Relaxed point defects in HgSnLi2Te4 (I-42m)

Each is one defect in a periodic cell, named by the atoms that it adds and removes. Nearby atoms may have rearranged, and its site needn't be the most stable one. Unless it was free, the lattice is the bulk crystal's, which may come from another functional.

One interstitial Cu atom (CuHg6Li12Sn6Te24), relaxed in r2SCAN+rVV10 with the lattice free:
49
Lattice="6.4514 6.4116 0 6.4423 -6.4023 0.0001 -9.6634 9.6034 -18.8189" pbc="T T T"
Hg -3.212 3.257 -18.735
Sn -6.319 6.37 -18.713
Sn -0.092 6.414 -18.713
Hg -3.199 9.527 -18.735
Li -3.201 12.799 -18.724
Te -1.6 4.796 -17.031
Te 1.654 7.918 -17.03
Te -4.811 7.988 -17.031
Te -1.614 11.277 -17.03
Li 0.016 3.191 -15.591
Li -3.205 6.392 -15.57
Cu 3.241 6.397 -15.644
Li 0.02 9.598 -15.584
Te 1.729 4.84 -14.27
Te 4.754 7.953 -14.27
Te -1.606 8.021 -14.17
Te 1.646 11.175 -14.17
Sn -3.189 9.629 -12.555
Sn 3.229 9.567 -12.555
Hg 0.063 6.387 -12.522
Hg 6.42 6.407 -12.522
Te 1.652 1.655 -10.919
Te -1.62 4.727 -10.919
Te 4.804 4.766 -10.851
Te 1.678 8.027 -10.852
Li -3.206 6.392 -9.453
Li 0.016 3.191 -9.401
Li 3.241 6.397 -9.358
Li 0.02 9.598 -9.386
Te 1.591 -1.561 -7.928
Te 4.883 1.54 -7.928
Te -1.551 1.56 -7.909
Te 1.582 4.821 -7.909
Sn 0.025 -0.003 -6.25
Hg -3.215 3.2 -6.268
Hg 3.246 3.181 -6.268
Sn 0.006 6.385 -6.251
Te 4.873 -1.581 -4.579
Te 1.6 1.561 -4.579
Te 8.037 1.556 -4.603
Te 4.888 4.835 -4.603
Li 6.462 3.195 -3.17
Li 3.237 -0.01 -3.103
Li 0.016 3.191 -3.114
Li 3.241 6.397 -3.138
Te 8.082 -1.604 -1.635
Te 11.285 1.592 -1.635
Te 4.805 1.663 -1.555
Te 8.12 4.728 -1.555
